Relaxed surfaces of ThLu2C5N10 (Pmmm)

Miller indices refer to the conventional cell with roughly a = 6.2 Å, b = 8.5 Å, c = 5.2 Å. A slab's termination, or an adsorbate's site, needn't be the most stable one. Unless it was free, the lattice is the bulk crystal's, which may come from another functional.

A (010) slab (20 C, 8 Lu, 40 N and 4 Th atoms), relaxed in r2SCAN:
72
Lattice="8.0781 0 0 1.4057 7.9549 0 0 0 32.8325" pbc="T T F"
N 3.862 5.027 8.003
C 3.074 5.966 7.983
N 2.286 6.905 8.003
Lu 4.664 4.07 9.704
Lu 1.483 7.862 9.704
N 5.956 0.008 10.421
C 5.177 0.954 10.41
N 4.381 1.887 10.421
N 8.439 2.091 10.421
C 7.643 3.023 10.41
N 6.864 3.969 10.421
N 2.678 4.045 10.795
C 1.903 4.984 10.779
N 1.113 5.911 10.795
N 5.035 6.021 10.795
C 4.245 6.948 10.779
N 3.469 7.888 10.795
Th 2.371 1.989 12.115
Th 7.113 5.966 12.115
N 6.025 0.071 13.495
C 5.249 1.015 13.498
N 4.455 1.944 13.495
N 8.365 2.034 13.495
C 7.571 2.963 13.498
N 6.795 3.906 13.495
N 2.136 -0.001 13.74
N 2.606 3.978 13.74
N 1.035 5.852 13.74
N 5.113 6.08 13.74
C 1.827 4.92 13.756
C 4.321 7.012 13.756
Lu 4.733 3.988 14.574
Lu 1.415 7.944 14.574
N 7.194 1.054 16.378
C 6.41 1.989 16.375
N 5.626 2.924 16.378
N 3.858 5.031 16.454
C 3.074 5.966 16.458
N 2.289 6.901 16.454
Lu 8.069 0.011 18.259
Lu 4.751 3.967 18.259
N 5.943 0.001 19.093
C 5.163 0.943 19.077
N 4.371 1.874 19.093
N 0.371 2.103 19.093
C 7.657 3.034 19.077
N 6.877 3.977 19.093
N 2.689 4.049 19.338
C 1.913 4.992 19.334
N 1.119 5.921 19.338
N 5.029 6.011 19.338
C 4.235 6.94 19.334
N 3.458 7.884 19.338
Th 2.371 1.989 20.718
Th 7.113 5.966 20.718
N 6.014 0.067 22.038
N 4.449 1.933 22.038
N 8.371 2.044 22.038
N 6.806 3.91 22.038
C 5.239 1.006 22.053
C 7.581 2.971 22.053
N 2.62 3.986 22.412
C 1.841 4.932 22.423
N 1.045 5.864 22.412
N 5.103 6.068 22.412
C 4.307 7.001 22.423
N 3.527 7.946 22.412
Lu 8.001 0.092 23.128
Lu 4.819 3.885 23.128
N 7.198 1.049 24.83
C 6.41 1.989 24.85
N 5.622 2.928 24.83

A (010) slab (10 C, 4 Lu, 20 N and 2 Th atoms), relaxed in r2SCAN with the first 12 atoms held:
36
Lattice="5.1914 0 0 0 6.1892 0 0 0 30.99" pbc="T T F"
Th 0 3.095 12.113
N 1.374 1.578 13.614
C 2.596 1.568 13.624
N 3.818 1.578 13.614
N 1.374 4.611 13.614
C 2.596 4.621 13.624
N 3.818 4.611 13.614
Lu 0 0 14.574
N 1.375 0 16.416
C 2.596 0 16.416
N 3.816 0 16.416
Lu 0 0 18.259
N 1.38 0 7.923
C 2.596 0 7.91
N 3.811 0 7.923
Lu 0 0 9.62
C 2.596 1.581 10.636
C 2.596 4.608 10.636
N 1.374 1.589 10.656
N 3.817 1.589 10.656
N 1.374 4.6 10.656
N 3.817 4.6 10.656
N 1.374 1.582 19.246
C 2.596 1.575 19.228
N 3.817 1.582 19.246
N 1.374 4.607 19.246
C 2.596 4.614 19.228
N 3.817 4.607 19.246
Th 0 3.095 20.653
N 1.375 1.6 22.269
C 2.596 1.589 22.283
N 3.816 1.6 22.269
N 1.375 4.589 22.269
C 2.596 4.6 22.283
N 3.816 4.589 22.269
Lu 0 0 22.929

A (100) slab (20 C, 8 Lu, 40 N and 4 Th atoms), relaxed in r2SCAN:
72
Lattice="8.6063 0 0 0 10.3827 0 0 0 27.9983" pbc="T T F"
Th 4.303 0 8.095
N 2.778 1.335 9.07
N 5.828 1.335 9.07
N 2.778 9.048 9.07
N 5.828 9.048 9.07
C 2.674 2.567 9.338
C 5.932 2.567 9.338
C 2.674 7.815 9.338
C 5.932 7.815 9.338
N 2.543 3.714 9.59
N 6.063 3.714 9.59
N 2.543 6.669 9.59
N 6.063 6.669 9.59
Lu 1.803 0 10.761
Lu 6.803 0 10.761
N 0 1.401 10.768
N 0 8.981 10.768
C 0 2.605 10.999
C 0 7.777 10.999
Lu 1.829 5.191 11.12
Lu 6.777 5.191 11.12
N 0 3.8 11.227
N 0 6.583 11.227
N 2.799 1.386 12.28
N 5.807 1.386 12.28
N 2.799 8.997 12.28
N 5.807 8.997 12.28
C 2.803 2.594 12.472
C 5.804 2.594 12.472
C 2.803 7.789 12.472
C 5.804 7.789 12.472
N 2.828 3.797 12.685
N 5.778 3.797 12.685
N 2.828 6.586 12.685
N 5.778 6.586 12.685
Th 4.303 0 13.829
Th 4.303 5.191 14.169
N 2.828 1.394 15.313
N 5.778 1.394 15.313
N 2.828 8.988 15.313
N 5.778 8.988 15.313
C 2.803 2.597 15.526
C 5.804 2.597 15.526
C 2.803 7.785 15.526
C 5.804 7.785 15.526
N 2.799 3.805 15.718
N 5.807 3.805 15.718
N 2.799 6.577 15.718
N 5.807 6.577 15.718
N 0 1.392 16.771
N 0 8.991 16.771
Lu 1.829 0 16.878
Lu 6.777 0 16.878
C 0 2.586 16.999
C 0 7.797 16.999
N 0 3.79 17.23
Lu 1.803 5.191 17.237
Lu 6.803 5.191 17.237
N 0 6.593 17.23
N 2.543 1.477 18.408
N 6.063 1.477 18.408
N 2.543 8.905 18.408
N 6.063 8.905 18.408
C 2.674 2.624 18.66
C 5.932 2.624 18.66
C 2.674 7.759 18.66
C 5.932 7.759 18.66
N 2.778 3.856 18.928
N 5.828 3.856 18.928
N 2.778 6.527 18.928
N 5.828 6.527 18.928
Th 4.303 5.191 19.903

A (031) slab (25 C, 10 Lu, 50 N and 5 Th atoms), relaxed in r2SCAN:
90
Lattice="6.1892 0 0 0 17.7938 0 0 0 26.9622" pbc="T T F"
N 0 12.069 8.008
N 1.641 0.235 8.104
N 4.548 0.235 8.104
N 1.553 6.162 8.077
N 4.636 6.162 8.077
Lu 0 7.61 8.36
C 0 10.944 8.431
C 1.549 5.028 8.487
C 4.641 5.028 8.487
C 1.575 16.883 8.471
C 4.614 16.883 8.471
Th 3.095 1.998 8.791
N 1.542 3.861 8.92
N 4.647 3.861 8.92
N 0 9.778 8.891
Lu 0 14.085 8.918
N 1.552 15.711 8.896
N 4.637 15.711 8.896
N 1.579 13.416 10.388
N 4.61 13.416 10.388
N 0 7.508 10.519
Lu 0 3.278 10.594
N 1.609 1.7 10.7
N 4.58 1.7 10.7
C 1.577 12.314 10.912
C 4.612 12.314 10.912
Th 3.095 15.325 10.858
C 0 6.407 11.045
C 1.571 0.562 11.145
C 4.618 0.562 11.145
Lu 0 9.623 11.307
N 1.598 11.224 11.456
N 4.591 11.224 11.456
N 0 5.314 11.564
N 1.563 17.215 11.566
N 4.626 17.215 11.566
N 1.562 8.889 12.863
N 4.627 8.889 12.863
N 0 2.991 12.951
N 1.584 14.853 12.963
N 4.605 14.853 12.963
Lu 0 16.499 13.095
C 1.563 7.799 13.425
C 4.626 7.799 13.425
C 0 1.891 13.481
Th 3.095 10.788 13.481
C 1.563 13.777 13.537
C 4.626 13.777 13.537
Lu 0 5.076 13.868
N 0 0.79 14.011
N 1.584 6.722 13.999
N 4.605 6.722 13.999
N 1.562 12.686 14.099
N 4.627 12.686 14.099
N 1.563 4.36 15.396
N 4.626 4.36 15.396
N 0 16.261 15.398
N 1.598 10.351 15.506
N 4.591 10.351 15.506
Lu 0 11.952 15.655
C 1.571 3.22 15.817
C 4.618 3.22 15.817
C 0 15.168 15.918
C 1.577 9.261 16.05
C 4.612 9.261 16.05
Th 3.095 6.25 16.105
N 1.609 2.081 16.263
N 4.58 2.081 16.263
Lu 0 0.503 16.368
N 0 14.067 16.443
N 1.579 8.16 16.575
N 4.61 8.16 16.575
Lu 0 7.49 18.044
N 1.542 17.714 18.042
N 4.647 17.714 18.042
N 1.552 5.864 18.066
N 4.637 5.864 18.066
N 0 11.797 18.071
Th 3.095 1.783 18.172
C 1.575 4.692 18.491
C 4.614 4.692 18.491
C 0 10.632 18.531
C 1.549 16.547 18.475
C 4.641 16.547 18.475
Lu 0 13.965 18.602
N 1.641 3.546 18.858
N 4.548 3.546 18.858
N 1.553 15.413 18.885
N 4.636 15.413 18.885
N 0 9.506 18.954

A (210) slab (20 C, 8 Lu, 40 N and 4 Th atoms), relaxed in r2SCAN with the first 26 atoms held:
72
Lattice="5.1914 0 0 0 18.2914 0 0 0 26.7897" pbc="T T F"
N 1.374 4.197 11.201
C 2.596 4.191 11.214
N 3.818 4.197 11.201
Lu 0 8.459 11.345
N 1.374 13.364 11.259
C 2.596 13.351 11.253
N 3.818 13.364 11.259
Th 0 15.289 12.178
Lu 0 3.828 13.011
C 2.596 8.096 13.142
N 1.374 17.215 13.097
C 2.596 17.227 13.104
N 3.818 17.215 13.097
N 1.374 8.09 13.156
N 3.818 8.09 13.156
N 1.375 2.094 13.634
C 2.596 2.094 13.634
N 3.816 2.094 13.634
N 1.374 14.39 14.113
C 2.596 14.384 14.126
N 3.818 14.39 14.113
N 1.374 5.265 14.171
C 2.596 5.252 14.165
N 3.818 5.265 14.171
Lu 0 0.36 14.258
Th 0 7.191 15.09
N 1.38 15.96 6.969
C 2.596 15.959 6.966
N 3.811 15.96 6.969
N 1.381 4.591 7.693
C 2.596 4.588 7.687
N 3.81 4.591 7.693
N 1.37 13.076 8.437
C 2.596 13.081 8.421
N 3.821 13.076 8.437
Lu 0 15.081 8.375
Th 0 5.18 9.327
Lu 0 12.032 9.98
N 1.376 7.129 10.093
C 2.596 7.137 10.091
N 3.816 7.129 10.093
N 1.37 15.979 10.194
C 2.596 15.989 10.173
N 3.822 15.979 10.194
N 1.371 10.213 10.631
C 2.596 10.215 10.629
N 3.82 10.213 10.631
N 1.374 9.166 15.832
C 2.596 9.184 15.832
N 3.818 9.166 15.832
Lu 0 13.914 15.895
N 1.375 0.07 16.101
C 2.596 0.071 16.096
N 3.816 0.07 16.101
N 1.374 12.18 16.644
C 2.596 12.18 16.64
N 3.817 12.18 16.644
Lu 0 10.424 17.12
C 2.596 15.279 17.149
N 1.374 15.281 17.154
N 3.817 15.281 17.154
N 1.372 6.523 17.258
C 2.596 6.522 17.266
N 3.819 6.523 17.258
Th 0 17.256 17.861
Lu 0 7.549 18.678
N 1.371 9.325 18.794
C 2.596 9.322 18.79
N 3.821 9.325 18.794
N 1.38 17.855 19.523
C 2.596 17.854 19.521
N 3.811 17.855 19.523

A (110) slab (30 C, 12 Lu, 60 N and 6 Th atoms), relaxed in r2SCAN with the first 48 atoms held:
108
Lattice="10.3827 0 0 0 10.6006 0 0 0 31.5046" pbc="T T F"
N 1.374 1.593 12.835
C 2.596 1.592 12.849
N 3.818 1.593 12.835
N 6.565 1.593 12.835
C 7.787 1.592 12.849
N 9.009 1.593 12.835
N 1.374 5.874 13.645
C 2.596 5.875 13.631
N 3.818 5.874 13.645
N 6.565 5.874 13.645
C 7.787 5.875 13.631
N 9.009 5.874 13.645
Lu 0 1.736 14.677
Lu 5.191 1.736 14.677
N 1.374 3.437 15.398
C 2.596 3.422 15.395
N 3.818 3.437 15.398
N 6.565 3.437 15.398
C 7.787 3.422 15.395
N 9.009 3.437 15.398
N 1.375 0.24 15.752
C 2.596 0.24 15.752
N 3.816 0.24 15.752
N 6.566 0.24 15.752
C 7.787 0.24 15.752
N 9.008 0.24 15.752
Th 0 5.54 15.752
Th 5.191 5.54 15.752
N 1.374 7.644 16.107
N 3.818 7.644 16.107
N 6.565 7.644 16.107
N 9.009 7.644 16.107
C 2.596 7.658 16.11
C 7.787 7.658 16.11
Lu 0 9.345 16.828
Lu 5.191 9.345 16.828
N 1.374 5.207 17.86
C 2.596 5.205 17.874
N 3.818 5.207 17.86
N 6.565 5.207 17.86
C 7.787 5.205 17.874
N 9.009 5.207 17.86
N 1.374 9.487 18.67
C 2.596 9.489 18.655
N 3.818 9.487 18.67
N 6.565 9.487 18.67
C 7.787 9.489 18.655
N 9.009 9.487 18.67
C 2.596 8.308 8.036
N 1.369 8.314 8.056
N 3.822 8.314 8.056
C 7.787 2.357 8.818
N 6.562 2.348 8.857
N 9.012 2.348 8.857
Lu 0.166 8.8 9.724
Lu 5.025 8.8 9.724
N 1.375 0.193 10.007
C 2.596 0.188 9.997
N 3.817 0.193 10.007
N 6.564 10.374 10.361
C 7.787 10.353 10.36
N 9.01 10.374 10.361
N 6.56 7.197 10.484
C 7.787 7.193 10.478
N 9.014 7.197 10.484
Th 5.32 2.002 10.742
Th 10.254 2.002 10.742
N 1.369 4.111 10.87
C 2.596 4.118 10.872
N 3.823 4.111 10.87
N 6.569 4.109 11.247
C 7.787 4.125 11.244
N 9.005 4.109 11.247
N 1.375 7.581 11.154
C 2.596 7.584 11.15
N 3.816 7.581 11.154
Lu 0.004 5.811 11.794
Lu 5.188 5.811 11.794
Lu 0.004 5.27 19.711
Lu 5.188 5.27 19.711
N 6.569 6.972 20.258
C 7.787 6.955 20.261
N 9.005 6.972 20.258
N 1.375 3.499 20.35
C 2.596 3.497 20.354
N 3.816 3.499 20.35
N 1.369 6.97 20.634
C 2.596 6.963 20.633
N 3.823 6.97 20.634
Th 5.32 9.078 20.763
Th 10.254 9.078 20.763
N 6.56 3.884 21.02
C 7.787 3.887 21.026
N 9.014 3.884 21.02
N 6.564 0.707 21.143
C 7.787 0.727 21.144
N 9.01 0.707 21.143
N 1.375 0.287 21.498
C 2.596 0.292 21.508
N 3.817 0.287 21.498
Lu 0.166 2.281 21.781
Lu 5.025 2.281 21.781
N 6.562 8.732 22.648
N 9.012 8.732 22.648
C 7.787 8.724 22.687
N 1.369 2.767 23.449
N 3.822 2.767 23.449
C 2.596 2.773 23.469
